Relaxed point defects in GeSi3 (I-42d)

Each is one defect in a periodic cell, named by the atoms that it adds and removes. Nearby atoms may have rearranged, and its site needn't be the most stable one. Unless it was free, the lattice is the bulk crystal's, which may come from another functional.

One Ge vacancy (Ge11Si36, charge +2), loosely relaxed in r2SCAN:
47
Lattice="2.7469 -8.2406 -5.4932 2.7469 8.2406 -5.4932 8.2406 -2.7469 5.4932" pbc="T T T"
Ge 5.537 -2.715 -8.268
Si 8.211 -0.047 -8.254
Ge 5.433 2.738 -8.253
Si 4.113 -4.12 -6.898
Si 6.854 -1.334 -6.84
Si 4.108 1.331 -6.848
Si 5.474 -5.501 -5.549
Ge 8.223 -2.775 -5.495
Si 5.475 0.002 -5.477
Si 10.956 0.004 -5.461
Ge 8.231 2.733 -5.477
Ge 2.744 2.752 -5.487
Si 5.516 5.474 -5.424
Si 4.133 -6.861 -4.149
Si 6.808 -4.14 -4.105
Si 12.345 -4.093 -4.142
Si 4.149 -1.391 -4.114
Si 9.616 -1.379 -4.119
Si 6.823 1.362 -4.117
Si 4.169 4.093 -4.107
Ge 8.252 -5.495 -2.754
Si 11.004 -2.708 -2.774
Si 5.487 -2.746 -2.744
Ge 2.744 0.014 -2.723
Ge 8.225 -0.009 -2.743
Si 5.502 2.726 -2.742
Si 10.978 2.761 -2.721
Ge 8.278 5.457 -2.705
Si 6.847 -6.897 -1.429
Si 4.121 -4.098 -1.414
Si 9.631 -4.079 -1.402
Si 1.444 -1.466 -1.373
Si 6.87 -1.421 -1.371
Si 4.136 1.407 -1.371
Si 9.615 1.389 -1.388
Si 6.852 4.067 -1.373
Si 9.604 -9.553 -1.34
Ge 10.988 -5.478 -0.013
Si 8.257 -2.745 -0.017
Ge 5.515 0.001 0.002
Si 8.277 2.753 -0.034
Si 9.572 -6.844 1.354
Si 6.926 -4.124 1.354
Si 4.123 -1.364 1.395
Si 9.582 -1.381 1.368
Si 6.92 1.377 1.392
Si 8.267 -0.025 2.77

One Ge vacancy (Ge11Si36, charge -2), loosely relaxed in r2SCAN:
47
Lattice="2.7469 -8.2406 -5.4932 2.7469 8.2406 -5.4932 8.2406 -2.7469 5.4932" pbc="T T T"
Ge 5.504 -2.8 -8.247
Si 4.138 -4.211 -6.868
Si 6.901 -1.366 -6.895
Si 4.152 1.325 -6.904
Si 5.537 -5.564 -5.535
Ge 2.778 -2.78 -5.492
Ge 8.269 -2.794 -5.522
Si 5.508 -0.036 -5.528
Si 4.177 -6.939 -4.167
Si 12.414 -4.132 -4.184
Si 9.69 -1.405 -4.157
Si 6.852 1.359 -4.173
Si 4.192 4.146 -4.19
Si 6.832 -4.164 -4.14
Si 4.139 -1.334 -4.111
Si 5.541 -8.256 -2.764
Ge 2.75 -5.503 -2.821
Ge 8.281 -5.529 -2.78
Si 5.473 -2.764 -2.788
Si 11.036 -2.776 -2.792
Ge 8.261 -0.027 -2.774
Si 5.529 2.737 -2.792
Ge 2.578 -0.251 -2.54
Si 4.118 1.36 -1.495
Si 9.679 1.418 -1.481
Si 9.794 -9.76 -1.382
Si 6.911 -6.94 -1.392
Si 9.661 -4.11 -1.4
Si 3.992 -3.978 -1.41
Si 6.876 -1.456 -1.406
Si 6.922 4.049 -1.417
Si 2.476 -2.487 -0.115
Si 8.335 -8.332 -0.045
Ge 5.49 -5.451 -0.037
Si 8.278 -2.768 -0.017
Si 0.302 -0.278 -0.046
Ge 5.509 -0.008 -0.048
Ge 10.992 -0.019 -0.032
Si 8.307 2.698 -0.041
Si 4.067 -1.405 1.313
Si 6.96 1.323 1.345
Si 9.533 -6.87 1.352
Si 7.002 -4.209 1.364
Si 9.677 -1.462 1.377
Ge 5.563 -2.795 2.68
Si 8.305 -0.082 2.715
Si 8.43 -5.411 2.857

One Ge vacancy (Ge11Si36, charge -4), loosely relaxed in r2SCAN:
47
Lattice="2.7469 -8.2406 -5.4932 2.7469 8.2406 -5.4932 8.2406 -2.7469 5.4932" pbc="T T T"
Ge 5.438 -2.691 -8.317
Si 4.141 -4.176 -6.885
Si 6.879 -1.347 -6.91
Si 4.114 1.338 -6.906
Si 5.401 -5.589 -5.451
Ge 8.244 -2.75 -5.497
Si 5.492 -0.012 -5.524
Ge 2.749 2.734 -5.476
Si 3.84 -7.222 -4.477
Si 12.631 -3.828 -4.424
Si 6.796 -4.16 -4.147
Si 4.14 -1.36 -4.11
Si 9.69 -1.365 -4.121
Si 6.826 1.369 -4.127
Si 4.176 4.137 -4.105
Si 5.41 -8.195 -2.855
Ge 2.806 -5.588 -2.866
Ge 8.235 -5.511 -2.751
Si 5.486 -2.763 -2.757
Si 11.066 -2.8 -2.844
Ge 2.679 -0.072 -2.654
Ge 8.259 0.001 -2.742
Si 5.499 2.743 -2.738
Si 6.838 -6.95 -1.397
Si 4.085 -4.106 -1.395
Si 9.64 -4.064 -1.405
Si 6.867 -1.419 -1.363
Si 4.099 1.413 -1.369
Si 9.626 1.451 -1.356
Si 6.911 4.083 -1.376
Si 9.827 -9.744 -1.081
Si 1.16 -1.192 -1.032
Si 8.275 -8.254 -0.048
Ge 5.515 -5.481 -0.008
Ge 10.983 -5.517 -0.007
Si 8.255 -2.757 0.013
Si 2.713 -2.724 -0.047
Ge 5.482 0 0.023
Si 8.322 2.83 0.059
Si 9.543 -6.862 1.416
Si 6.919 -4.115 1.434
Si 4.064 -1.406 1.403
Si 9.566 -1.375 1.431
Si 6.956 1.38 1.373
Si 8.317 -5.415 2.84
Ge 5.571 -2.657 2.823
Si 8.178 -0.048 2.826

One Ge vacancy (Ge11Si36, charge +1, atomic moments summing to 0.4 μB), loosely relaxed in r2SCAN:
47
Lattice="2.7469 -8.2406 -5.4932 2.7469 8.2406 -5.4932 8.2406 -2.7469 5.4932" pbc="T T T"
Ge 5.5 -2.686 -8.319
Ge 5.481 2.741 -8.253
Si 4.132 -4.113 -6.91
Si 6.852 -1.326 -6.887
Si 4.113 1.324 -6.886
Si 5.511 -5.457 -5.529
Ge 2.753 -2.734 -5.502
Ge 8.241 -2.743 -5.517
Si 5.475 -0.001 -5.498
Si 10.99 0.002 -5.45
Ge 8.245 2.739 -5.473
Si 5.491 5.475 -5.421
Si 12.387 -4.041 -4.322
Si 4.131 -6.852 -4.226
Si 6.833 -4.106 -4.126
Si 4.148 -1.379 -4.106
Si 9.634 -1.368 -4.124
Si 6.822 1.359 -4.124
Si 4.152 4.086 -4.108
Si 5.468 -8.235 -2.77
Ge 8.251 -5.485 -2.755
Si 11.028 -2.739 -2.824
Si 5.49 -2.747 -2.743
Ge 2.718 0.002 -2.693
Ge 8.219 -0.019 -2.743
Si 5.486 2.714 -2.745
Si 10.973 2.756 -2.703
Ge 8.272 5.468 -2.682
Si 6.873 -6.901 -1.409
Si 4.119 -4.088 -1.393
Si 9.647 -4.073 -1.41
Si 6.858 -1.421 -1.359
Si 4.128 1.403 -1.354
Si 9.595 1.383 -1.379
Si 6.844 4.048 -1.377
Si 1.366 -1.438 -1.306
Si 9.653 -9.644 -1.25
Si 8.253 -2.754 -0.013
Ge 5.494 -0.017 0.029
Ge 10.979 -0.016 -0.005
Si 8.24 2.722 -0.01
Si 9.589 -6.844 1.384
Si 6.922 -4.119 1.38
Si 4.094 -1.377 1.417
Si 9.571 -1.389 1.384
Si 6.908 1.346 1.411
Si 8.258 -0.049 2.813

One Ge vacancy (Ge11Si36, charge -1, atomic moments summing to 0.5 μB), loosely relaxed in r2SCAN:
47
Lattice="2.7469 -8.2406 -5.4932 2.7469 8.2406 -5.4932 8.2406 -2.7469 5.4932" pbc="T T T"
Ge 5.514 -2.799 -8.245
Si 4.14 -4.225 -6.897
Si 6.906 -1.369 -6.89
Si 4.155 1.328 -6.891
Si 5.515 -5.572 -5.536
Ge 2.794 -2.785 -5.54
Ge 8.271 -2.792 -5.513
Si 5.519 -0.032 -5.528
Ge 2.773 2.745 -5.525
Si 2.941 8.056 -5.477
Si 6.829 -4.17 -4.153
Si 12.394 -4.132 -4.153
Si 4.147 -1.363 -4.154
Si 9.698 -1.398 -4.153
Si 6.852 1.362 -4.161
Si 4.178 -6.927 -4.14
Si 4.199 4.104 -4.14
Si 5.545 -8.257 -2.754
Ge 2.766 -5.498 -2.786
Ge 8.279 -5.526 -2.792
Si 5.488 -2.754 -2.807
Si 11.031 -2.765 -2.775
Ge 8.299 0.013 -2.78
Si 5.491 2.671 -2.754
Ge 2.513 -0.293 -2.68
Si 4.048 1.276 -1.462
Si 9.729 1.474 -1.452
Si 9.77 -9.73 -1.373
Si 6.915 -6.928 -1.39
Si 9.65 -4.11 -1.411
Si 4.046 -3.991 -1.403
Si 6.888 -1.423 -1.438
Si 6.895 4.019 -1.395
Si 8.263 -2.745 -0.064
Si 8.324 -8.307 -0.033
Ge 5.494 -5.464 -0.033
Si 2.621 -2.612 0.009
Ge 5.506 -0.035 -0.044
Si 8.307 2.71 -0.027
Si 9.599 -6.875 1.331
Si 6.965 -4.141 1.319
Si 9.642 -1.438 1.329
Si 6.949 1.321 1.333
Si 4.113 -1.409 1.368
Si 8.417 -5.375 2.72
Ge 5.551 -2.81 2.731
Si 8.287 -0.083 2.698

One Ge vacancy (Ge11Si36, charge -3, atomic moments summing to 0.5 μB), loosely relaxed in r2SCAN:
47
Lattice="2.7469 -8.2406 -5.4932 2.7469 8.2406 -5.4932 8.2406 -2.7469 5.4932" pbc="T T T"
Ge 5.521 -2.782 -8.292
Si 4.148 -4.196 -6.895
Si 6.898 -1.361 -6.905
Si 4.15 1.32 -6.895
Si 5.524 -5.565 -5.543
Ge 2.783 -2.787 -5.496
Ge 8.275 -2.787 -5.527
Si 5.507 -0.046 -5.518
Si 4.134 -6.946 -4.194
Si 6.833 -4.163 -4.151
Si 12.413 -4.091 -4.206
Si 6.854 1.352 -4.161
Si 4.23 4.124 -4.19
Si 9.691 -1.396 -4.148
Si 4.131 -1.344 -4.093
Si 5.527 -8.27 -2.807
Ge 2.767 -5.508 -2.811
Ge 8.279 -5.528 -2.786
Si 5.486 -2.774 -2.792
Si 11.03 -2.786 -2.786
Ge 8.269 -0.02 -2.762
Si 5.515 2.714 -2.772
Ge 2.52 -0.287 -2.521
Si 4.1 1.33 -1.479
Si 9.703 1.44 -1.48
Si 6.891 -6.946 -1.407
Si 9.649 -4.109 -1.387
Si 4.067 -4.042 -1.389
Si 6.879 -1.458 -1.402
Si 6.923 4.047 -1.417
Si 9.74 -9.68 -1.348
Si 2.608 -2.604 -0.134
Si 0.21 -0.192 -0.134
Si 8.306 -8.289 -0.043
Ge 5.514 -5.48 -0.04
Si 8.265 -2.769 -0.008
Ge 5.5 -0.024 -0.037
Ge 10.995 -0.014 -0.026
Si 8.313 2.712 -0.044
Si 4.086 -1.452 1.322
Si 6.96 1.332 1.335
Si 9.533 -6.855 1.38
Si 6.996 -4.209 1.384
Si 9.664 -1.458 1.389
Ge 5.573 -2.774 2.706
Si 8.289 -0.065 2.708
Si 8.461 -5.353 2.873

One Si vacancy (Ge12Si35, charge +2), loosely relaxed in r2SCAN:
47
Lattice="2.7469 -8.2406 -5.4932 2.7469 8.2406 -5.4932 8.2406 -2.7469 5.4932" pbc="T T T"
Ge 5.507 -2.788 -8.221
Si 8.248 -0.055 -8.243
Ge 5.413 2.788 -8.228
Si 4.073 -4.181 -6.859
Si 6.834 -1.33 -6.879
Si 4.112 1.3 -6.882
Ge 2.777 -8.223 -5.47
Si 5.502 -5.483 -5.529
Ge 8.234 -2.764 -5.513
Si 5.485 -0.004 -5.487
Si 10.946 -0.007 -5.518
Ge 8.228 2.745 -5.478
Ge 2.757 2.764 -5.508
Si 5.498 5.472 -5.48
Si 6.794 -4.137 -4.088
Si 12.343 -4.114 -4.072
Si 4.156 -1.387 -4.129
Si 9.638 -1.381 -4.13
Si 6.818 1.364 -4.114
Si 4.166 4.099 -4.116
Ge 8.258 -5.494 -2.754
Si 10.97 -2.752 -2.757
Ge 2.759 -0.001 -2.771
Ge 8.244 0 -2.758
Si 5.492 -2.73 -2.744
Si 5.491 2.741 -2.737
Si 10.991 2.766 -2.708
Ge 8.267 5.479 -2.706
Si 9.635 -9.522 -1.374
Si 6.829 -6.878 -1.418
Si 4.137 -4.098 -1.4
Si 9.6 -4.068 -1.388
Si 1.436 -1.403 -1.362
Si 6.882 -1.41 -1.384
Si 4.114 1.378 -1.37
Si 9.62 1.407 -1.387
Si 6.865 4.077 -1.374
Ge 10.976 -5.471 -0.023
Si 8.244 -2.74 -0.012
Ge 5.528 0.006 -0.015
Si 8.269 2.761 -0.019
Si 9.553 -6.849 1.303
Si 6.926 -4.118 1.35
Si 4.104 -1.368 1.336
Si 9.592 -1.381 1.351
Si 6.924 1.396 1.361
Si 8.252 -0.001 2.708

One Si vacancy (Ge12Si35, charge -2), loosely relaxed in r2SCAN:
47
Lattice="2.7469 -8.2406 -5.4932 2.7469 8.2406 -5.4932 8.2406 -2.7469 5.4932" pbc="T T T"
Ge 5.491 -2.723 -8.274
Ge 5.447 2.501 -7.998
Si 4.108 -4.132 -6.883
Si 6.695 -1.144 -6.892
Si 4.973 0.487 -6.017
Ge 2.756 -8.236 -5.483
Si 5.487 -5.477 -5.524
Ge 8.216 -2.649 -5.497
Ge 2.958 2.52 -5.533
Si 11.002 -0.009 -5.449
Si 4.149 -1.182 -4.324
Si 6.653 1.373 -4.322
Si 6.806 -4.069 -4.159
Si 4.169 -6.826 -4.112
Si 12.283 -4.108 -4.12
Si 4.143 4.113 -4.136
Si 9.735 -1.415 -4.026
Si 5.454 -2.638 -2.864
Si 5.495 -8.244 -2.77
Ge 8.213 -5.47 -2.759
Ge 2.72 -0.004 -2.773
Ge 8.193 0.028 -2.844
Si 5.498 2.759 -2.782
Si 11.006 2.704 -2.735
Si 11.197 -2.728 -2.532
Si 4.117 -4.042 -1.481
Si 9.621 -9.565 -1.369
Si 6.866 -6.913 -1.367
Si 9.623 -4.085 -1.391
Si 1.375 -1.418 -1.366
Si 6.856 -1.4 -1.429
Si 9.658 1.32 -1.383
Si 4.107 1.429 -1.406
Si 6.855 4.092 -1.394
Ge 5.476 -5.461 -0.041
Ge 10.959 -5.525 0.048
Si 2.76 -2.767 -0.02
Si 8.241 -2.743 -0.023
Ge 5.48 0.005 -0.033
Si 8.256 2.73 -0.02
Si 6.926 -4.144 1.358
Si 4.089 -1.387 1.361
Si 9.565 -1.336 1.359
Si 6.882 1.391 1.354
Si 9.627 -6.968 1.479
Ge 5.517 -2.754 2.735
Si 8.218 0.025 2.733

One Si vacancy (Ge12Si35, charge -4), loosely relaxed in r2SCAN:
47
Lattice="2.7469 -8.2406 -5.4932 2.7469 8.2406 -5.4932 8.2406 -2.7469 5.4932" pbc="T T T"
Ge 5.471 -2.733 -8.232
Si 6.93 -1.283 -6.944
Si 4.176 1.391 -6.946
Si 4.181 -4.218 -6.812
Ge 8.202 -2.758 -5.499
Si 5.499 0 -5.549
Ge 2.763 2.73 -5.515
Si 5.271 -5.729 -5.298
Ge 3.071 -7.927 -5.186
Si 6.748 -4.203 -4.192
Si 12.394 -4.039 -4.184
Si 4.164 -1.368 -4.144
Si 9.666 -1.382 -4.14
Si 6.813 1.38 -4.14
Si 4.158 4.134 -4.119
Si 5.333 -8.09 -2.965
Ge 2.937 -5.691 -3.031
Ge 8.194 -5.513 -2.755
Si 5.482 -2.785 -2.774
Si 11.006 -2.751 -2.762
Ge 8.239 -0.001 -2.762
Ge 2.753 -0.01 -2.725
Si 5.476 2.734 -2.738
Si 4.045 -4.14 -1.452
Si 6.805 -7.003 -1.433
Si 9.611 -4.09 -1.395
Si 6.85 -1.427 -1.386
Si 9.612 1.43 -1.37
Si 6.875 4.085 -1.378
Si 9.688 -9.614 -1.284
Si 1.326 -1.344 -1.281
Si 4.059 1.467 -1.313
Ge 5.492 -5.503 -0.059
Si 8.249 -8.218 -0.016
Ge 10.979 -5.522 -0.012
Si 2.765 -2.755 -0.029
Si 8.24 -2.754 -0.007
Ge 5.463 -0.012 -0.006
Si 8.256 2.774 0.023
Si 9.589 -6.889 1.43
Si 6.894 -4.134 1.373
Si 4.034 -1.356 1.422
Si 9.57 -1.369 1.385
Si 6.907 1.367 1.373
Si 8.265 -5.463 2.76
Ge 5.518 -2.709 2.755
Si 8.236 0.005 2.772

One Si vacancy (Ge12Si35, charge +1, atomic moments summing to 0.5 μB), loosely relaxed in r2SCAN:
47
Lattice="2.7469 -8.2406 -5.4932 2.7469 8.2406 -5.4932 8.2406 -2.7469 5.4932" pbc="T T T"
Ge 5.57 0.043 -10.824
Ge 5.48 -2.791 -8.217
Si 6.842 -1.318 -6.914
Si 4.125 1.308 -6.91
Si 4.109 -4.206 -6.822
Ge 8.257 -2.726 -5.524
Si 5.49 0.001 -5.506
Ge 8.235 2.739 -5.503
Ge 2.759 2.752 -5.51
Si 5.478 5.466 -5.513
Si 5.472 -5.518 -5.402
Si 6.825 -4.1 -4.128
Si 12.315 -4.144 -4.107
Si 4.159 -1.363 -4.118
Si 9.664 -1.354 -4.148
Si 6.821 1.369 -4.124
Si 4.162 4.105 -4.116
Si 5.456 -8.247 -2.819
Ge 2.714 -5.483 -2.795
Ge 8.252 -5.477 -2.761
Si 10.975 -2.756 -2.776
Si 5.502 -2.73 -2.755
Ge 8.248 0.002 -2.765
Ge 2.748 0.005 -2.733
Si 5.482 2.733 -2.734
Si 10.998 2.761 -2.718
Ge 8.261 5.487 -2.715
Si 6.828 -6.894 -1.447
Si 4.134 -4.107 -1.423
Si 9.61 -4.065 -1.387
Si 6.874 -1.402 -1.382
Si 9.62 1.408 -1.386
Si 6.864 4.077 -1.379
Si 9.661 -9.58 -1.346
Si 1.383 -1.388 -1.342
Si 4.095 1.41 -1.332
Si 8.23 -8.241 -0.053
Ge 10.995 -5.467 -0.021
Si 8.241 -2.74 -0.013
Ge 5.506 -0.001 -0.004
Si 8.24 2.734 -0.007
Si 9.569 -6.852 1.299
Si 6.918 -4.123 1.349
Si 4.071 -1.381 1.33
Si 9.587 -1.383 1.367
Si 6.91 1.368 1.382
Si 8.254 -0.011 2.749

One Si vacancy (Ge12Si35, charge -1, atomic moments summing to 0.5 μB), loosely relaxed in r2SCAN:
47
Lattice="2.7469 -8.2406 -5.4932 2.7469 8.2406 -5.4932 8.2406 -2.7469 5.4932" pbc="T T T"
Ge 5.484 -2.753 -8.283
Ge 5.457 2.545 -7.941
Si 4.104 -4.148 -6.878
Si 6.786 -1.255 -6.915
Si 5.158 0.285 -5.975
Ge 2.761 -8.224 -5.462
Si 5.482 -5.486 -5.515
Ge 8.239 -2.687 -5.469
Si 10.998 -0.015 -5.443
Si 4.142 -1.238 -4.307
Si 6.691 1.377 -4.33
Si 4.146 4.114 -4.181
Si 4.157 -6.819 -4.072
Si 6.81 -4.091 -4.147
Si 12.293 -4.098 -4.101
Si 9.743 -1.411 -4.01
Si 5.484 -2.641 -2.857
Ge 8.201 0.038 -2.857
Si 5.505 -8.248 -2.773
Ge 8.205 -5.499 -2.752
Ge 2.727 0.008 -2.798
Si 5.483 2.748 -2.811
Si 11.171 -2.754 -2.48
Si 4.141 -4.018 -1.47
Si 9.619 -9.571 -1.359
Si 6.851 -6.92 -1.35
Si 9.603 -4.121 -1.382
Si 1.371 -1.396 -1.375
Si 6.871 -1.377 -1.441
Si 4.107 1.428 -1.414
Si 9.581 1.431 -1.431
Si 6.832 4.105 -1.412
Ge 11.009 -0.044 -0.085
Ge 5.486 -5.44 -0.037
Si 2.765 -2.743 -0.037
Si 8.235 -2.74 -0.049
Ge 5.489 0.011 -0.044
Si 8.219 2.779 -0.009
Ge 10.946 -5.553 0.053
Si 9.553 -1.349 1.335
Si 6.926 -4.112 1.351
Si 4.094 -1.374 1.351
Si 6.887 1.391 1.351
Si 9.612 -6.981 1.498
Si 8.258 -5.498 2.734
Ge 5.509 -2.744 2.734
Si 8.217 0.015 2.73

One Si vacancy (Ge12Si35, charge -3, atomic moments summing to 0.5 μB), loosely relaxed in r2SCAN:
47
Lattice="2.7469 -8.2406 -5.4932 2.7469 8.2406 -5.4932 8.2406 -2.7469 5.4932" pbc="T T T"
Ge 5.453 -2.733 -8.241
Si 6.884 -1.295 -6.918
Si 4.139 1.383 -6.903
Si 4.186 -4.227 -6.822
Ge 2.757 -2.787 -5.505
Ge 8.228 -2.736 -5.496
Si 5.476 -0.001 -5.524
Si 5.348 -5.704 -5.344
Ge 3.005 -8.012 -5.242
Si 6.769 -4.175 -4.204
Si 12.356 -4.062 -4.195
Si 4.159 -1.378 -4.126
Si 9.68 -1.367 -4.138
Si 6.828 1.376 -4.146
Si 4.156 4.145 -4.12
Si 5.36 -8.099 -2.863
Ge 2.936 -5.71 -2.903
Ge 8.215 -5.493 -2.771
Si 5.484 -2.791 -2.769
Si 11.008 -2.757 -2.759
Ge 8.243 -0.001 -2.76
Si 5.492 2.741 -2.766
Ge 2.749 -0.01 -2.729
Si 6.837 -6.942 -1.412
Si 4.06 -4.12 -1.414
Si 9.622 -4.097 -1.39
Si 6.853 -1.43 -1.39
Si 9.615 1.43 -1.375
Si 4.088 1.471 -1.356
Si 6.862 4.098 -1.389
Si 9.671 -9.626 -1.306
Si 1.314 -1.361 -1.323
Si 8.271 -8.231 -0.021
Ge 5.499 -5.48 -0.037
Si 8.245 -2.754 -0.011
Si 2.737 -2.74 -0.041
Ge 5.465 -0.004 -0.025
Ge 10.983 -0.004 0.002
Si 8.235 2.763 0.005
Si 9.627 -6.922 1.417
Si 6.902 -4.12 1.373
Si 9.561 -1.371 1.394
Si 4.008 -1.325 1.375
Si 6.9 1.36 1.366
Si 8.272 -5.489 2.74
Ge 5.492 -2.697 2.748
Si 8.227 0.002 2.777

One interstitial Ge atom (Ge13Si36, charge +2), relaxed in r2SCAN:
49
Lattice="2.7469 -8.2406 -5.4932 2.7469 8.2406 -5.4932 8.2406 -2.7469 5.4932" pbc="T T T"
Si 8.247 -0.005 -8.228
Ge 5.485 2.736 -8.236
Ge 5.473 -2.756 -8.135
Si 4.138 1.307 -6.874
Si 4.082 -4.194 -6.82
Si 6.893 -1.322 -6.845
Ge 2.747 -8.169 -5.492
Si 5.491 -5.5 -5.475
Ge 8.221 -2.774 -5.481
Si 5.491 -0.023 -5.5
Si 10.972 -0.009 -5.484
Ge 8.235 2.729 -5.488
Ge 2.736 5.488 -5.472
Si 4.18 -6.863 -4.083
Si 6.816 -4.13 -4.097
Si 4.171 -1.396 -4.132
Si 9.636 -1.389 -4.131
Si 6.813 1.359 -4.134
Si 12.245 -4.066 -4.044
Si 4.207 4.043 -4.04
Ge 8.163 -0.078 -2.806
Ge 2.815 0.057 -2.812
Ge 8.223 -5.5 -2.732
Si 5.48 -2.758 -2.741
Si 10.905 -2.707 -2.684
Si 5.545 2.673 -2.677
Ge 8.223 5.475 -2.734
Si 9.574 -9.57 -1.379
Si 6.864 -6.916 -1.358
Si 4.123 -4.112 -1.373
Si 1.453 -1.356 -1.444
Si 6.839 -1.44 -1.355
Si 9.536 1.338 -1.446
Si 9.579 -4.099 -1.343
Si 4.115 1.401 -1.331
Si 6.863 4.083 -1.35
Ge 10.972 -5.492 0.009
Si 2.797 -2.771 0.012
Si 8.214 -2.761 0.01
Ge 10.978 -0.085 0.001
Ge 5.488 -0.022 0.013
Si 8.179 2.73 0.019
Si 9.582 -6.894 1.366
Si 6.874 -4.117 1.377
Si 4.081 -1.374 1.405
Si 9.528 -1.385 1.393
Si 6.877 1.352 1.406
Si 8.246 -5.497 2.689
Si 8.222 -0.007 2.763

One interstitial Ge atom (Ge13Si36, charge -2), loosely relaxed in r2SCAN:
49
Lattice="2.7469 -8.2406 -5.4932 2.7469 8.2406 -5.4932 8.2406 -2.7469 5.4932" pbc="T T T"
Ge 5.47 -2.709 -8.24
Ge 5.465 2.779 -8.189
Si 6.869 -1.315 -6.872
Si 4.109 -4.123 -6.833
Si 4.088 1.349 -6.83
Ge 3.253 6.191 -5.86
Si 5.478 -5.461 -5.463
Ge 8.224 -2.736 -5.483
Si 5.517 0.012 -5.526
Si 10.982 -0.046 -5.502
Ge 8.24 2.721 -5.479
Ge 2.722 -2.728 -5.444
Ge 13.616 -2.581 -5.355
Si 5.528 5.478 -5.412
Si 4.157 -6.816 -4.053
Si 6.807 -4.09 -4.082
Si 9.624 -1.375 -4.084
Si 4.196 -1.334 -4.134
Si 6.818 1.35 -4.085
Si 4.168 4.119 -4.058
Si 12.211 -4.047 -4.01
Ge 2.794 0.103 -2.782
Si 10.95 2.717 -2.771
Si 5.493 -8.233 -2.747
Ge 8.199 -5.497 -2.706
Si 5.464 -2.735 -2.732
Ge 8.21 -0.022 -2.708
Si 5.48 2.708 -2.695
Ge 8.227 5.459 -2.733
Si 10.888 -2.727 -2.645
Si 2.209 -2.1 -2.322
Si 9.571 -9.56 -1.395
Si 6.846 -1.437 -1.351
Si 9.576 1.458 -1.355
Si 6.858 -6.947 -1.322
Si 4.107 -4.052 -1.332
Si 9.543 -4.07 -1.295
Si 4.113 1.427 -1.294
Si 6.84 4.076 -1.341
Ge 5.491 -0.006 0.031
Ge 10.975 0.048 0.015
Si 8.211 2.791 0.045
Si 8.197 -2.736 0.056
Si 9.539 -6.893 1.387
Si 6.888 -4.12 1.408
Si 4.083 -1.36 1.417
Si 9.544 -1.327 1.391
Si 6.889 1.396 1.409
Si 8.226 0.031 2.77

One interstitial Ge atom (Ge13Si36, charge -4), loosely relaxed in r2SCAN:
49
Lattice="2.7469 -8.2406 -5.4932 2.7469 8.2406 -5.4932 8.2406 -2.7469 5.4932" pbc="T T T"
Ge 5.5 -0.067 -10.892
Ge 5.531 -2.755 -8.224
Si 4.391 1.148 -7.042
Si 4.061 -4.2 -6.843
Si 6.933 -1.278 -6.806
Ge 2.971 2.493 -5.771
Si 5.532 -5.491 -5.526
Ge 2.747 -2.722 -5.482
Si 5.582 -0.009 -5.457
Ge 8.249 -2.676 -5.449
Si 10.967 -0.008 -5.403
Si 12.259 -4.219 -4.152
Si 4.13 4.045 -4.242
Si 4.257 -6.883 -4.138
Si 6.841 -4.091 -4.116
Si 4.161 -1.314 -4.1
Si 6.854 1.412 -4.074
Si 9.675 -1.362 -4.003
Ge 2.845 -5.496 -2.802
Si 11.041 -2.797 -2.767
Si 5.5 -2.708 -2.755
Ge 2.703 0.07 -2.773
Si 5.446 2.783 -2.815
Si 5.537 -8.212 -2.72
Ge 8.28 -5.464 -2.749
Ge 8.235 0.016 -2.696
Si 10.996 2.742 -2.69
Si 6.715 4.209 -1.473
Si 4.15 -4.057 -1.355
Si 4.122 1.471 -1.424
Si 6.941 -6.904 -1.347
Si 9.637 -4.028 -1.336
Si 1.394 -1.391 -1.343
Si 6.86 -1.392 -1.337
Si 9.6 1.416 -1.322
Si 9.505 -9.692 -1.17
Si 8.079 2.919 -0.215
Ge 5.531 -5.487 0
Si 2.754 -2.74 -0.003
Si 8.23 -2.712 0.027
Ge 5.467 0.052 -0.025
Ge 9.401 1.151 1.12
Si 9.592 -6.857 1.425
Si 6.929 -4.107 1.417
Si 4.086 -1.318 1.374
Si 9.485 -1.269 1.401
Si 6.935 1.369 1.372
Ge 5.468 -2.716 2.727
Si 8.013 -0.112 2.967

One interstitial Ge atom (Ge13Si36, charge -1, atomic moments summing to 0.4 μB), loosely relaxed in r2SCAN:
49
Lattice="2.7469 -8.2406 -5.4932 2.7469 8.2406 -5.4932 8.2406 -2.7469 5.4932" pbc="T T T"
Ge 5.461 -2.714 -8.215
Ge 5.47 2.767 -8.195
Si 6.875 -1.317 -6.865
Si 4.105 -4.138 -6.835
Si 4.096 1.346 -6.828
Ge 3.212 6.159 -5.904
Si 5.475 -5.471 -5.46
Ge 2.747 -2.716 -5.471
Ge 8.233 -2.73 -5.474
Si 5.532 0.026 -5.523
Si 10.982 -0.013 -5.49
Ge 8.244 2.724 -5.475
Ge 2.737 2.767 -5.461
Ge 13.594 -2.592 -5.36
Si 5.541 5.433 -5.412
Si 4.15 -6.831 -4.06
Si 6.812 -4.093 -4.088
Si 9.628 -1.351 -4.083
Si 4.207 -1.324 -4.15
Si 6.817 1.372 -4.082
Si 12.209 -4.052 -3.995
Si 4.148 4.114 -4.048
Ge 2.788 0.084 -2.785
Si 10.931 2.714 -2.8
Si 5.493 -8.232 -2.742
Ge 8.203 -5.488 -2.711
Si 5.471 -2.728 -2.739
Ge 8.214 0.005 -2.705
Si 5.48 2.718 -2.687
Ge 8.208 5.472 -2.727
Si 10.885 -2.712 -2.645
Si 2.225 -2.133 -2.263
Si 9.559 -9.549 -1.382
Si 6.846 -1.421 -1.356
Si 6.861 -6.929 -1.33
Si 4.121 -4.068 -1.347
Si 9.548 -4.069 -1.305
Si 4.109 1.418 -1.303
Si 9.598 1.451 -1.326
Si 6.844 4.076 -1.332
Si 8.191 -2.735 0.045
Ge 5.489 -0.005 0.028
Si 8.214 2.786 0.052
Si 9.579 -6.864 1.379
Si 6.875 -4.105 1.402
Si 4.073 -1.358 1.402
Si 9.533 -1.341 1.394
Si 6.88 1.396 1.406
Si 8.217 0.027 2.769
